Relaxed structures from a DFT study of Al4C3 (R-3m)

They can include metastable forms and reference structures, such as a clean host or a free molecule. Learned potentials proposed many of the starting structures, and made any amorphous part.

A crystal (Al4C3), relaxed in rev-vdW-DF2:
7
Lattice="-3.3449 0 0 1.6725 -2.8968 0 1.6725 0.9656 8.3599" pbc="T T T"
C 0 0 0
Al 0 -1.931 0.999
C 0 -1.931 2.923
Al 0 0 3.257
Al 0 -1.931 5.103
C 0 0 5.437
Al 0 0 7.361
